Relaxed structures: RbCd2AsSe

In RbCd2AsSe, every Cd atom was replaced by Mg, Mn, Zn or Hg. Each began in the structure of RbCd2AsSe, and the atoms and the lattice relaxed within its symmetry.

RbCd2AsSe (I-4m2), unstable to distortion according to a learned potential, relaxed in PBEsol (GPAW):
{"group": "I-4m2", "cell": {"a": 4.674, "c": 15.048}, "sites": [["As", "2b", 0, 0, 0.5], ["Cd", "4f", 0, 0.5, 0.0787], ["Rb", "2d", 0, 0.5, 0.75], ["Se", "2c", 0, 0.5, 0.25]]}

RbCd2AsSe (I-4m2), unstable to distortion according to a learned potential, relaxed in LDA (VASP):
{"group": "I-4m2", "cell": {"a": 4.617, "c": 14.937}, "sites": [["As", "2b", 0, 0, 0.5], ["Cd", "4f", 0, 0.5, 0.0788], ["Rb", "2d", 0, 0.5, 0.75], ["Se", "2c", 0, 0.5, 0.25]]}

RbMg2AsSe (I-4m2), relaxed in LDA (VASP):
{"group": "I-4m2", "cell": {"a": 4.61, "c": 14.454}, "sites": [["As", "2b", 0, 0, 0.5], ["Mg", "4f", 0, 0.5, 0.08], ["Rb", "2d", 0, 0.5, 0.75], ["Se", "2c", 0, 0.5, 0.25]]}

RbMn2AsSe (I-4m2), spin-polarized, not the ground state, unstable to distortion according to a learned potential, relaxed in LDA (VASP):
{"group": "I-4m2", "cell": {"a": 4.552, "c": 12.153}, "sites": [["As", "2b", 0, 0, 0.5], ["Mn", "4f", 0, 0.5, 0.057], ["Rb", "2d", 0, 0.5, 0.75], ["Se", "2c", 0, 0.5, 0.25]]}

RbZn2AsSe (I-4m2), unstable to distortion according to a learned potential, relaxed in LDA (VASP):
{"group": "I-4m2", "cell": {"a": 4.441, "c": 13.665}, "sites": [["As", "2b", 0, 0, 0.5], ["Rb", "2d", 0, 0.5, 0.75], ["Se", "2c", 0, 0.5, 0.25], ["Zn", "4f", 0, 0.5, 0.0775]]}

RbHg2AsSe (I-4m2), unstable to distortion according to a learned potential, relaxed in LDA (VASP):
{"group": "I-4m2", "cell": {"a": 4.649, "c": 14.952}, "sites": [["As", "2b", 0, 0, 0.5], ["Hg", "4f", 0, 0.5, 0.0757], ["Rb", "2d", 0, 0.5, 0.75], ["Se", "2c", 0, 0.5, 0.25]]}

RbHg2AsSe (I-4m2), held on the lattice of RbCd2AsSe, relaxed in PBEsol (GPAW):
{"group": "I-4m2", "cell": {"a": 4.675, "c": 15.042}, "sites": [["As", "2b", 0, 0, 0.5], ["Hg", "4f", 0, 0.5, 0.076], ["Rb", "2d", 0, 0.5, 0.75], ["Se", "2c", 0, 0.5, 0.25]]}

RbHg2AsSe (I-4m2), held on the lattice of RbCd2AsSe, relaxed in LDA (VASP):
{"group": "I-4m2", "cell": {"a": 4.619, "c": 14.93}, "sites": [["As", "2b", 0, 0, 0.5], ["Hg", "4f", 0, 0.5, 0.076], ["Rb", "2d", 0, 0.5, 0.75], ["Se", "2c", 0, 0.5, 0.25]]}
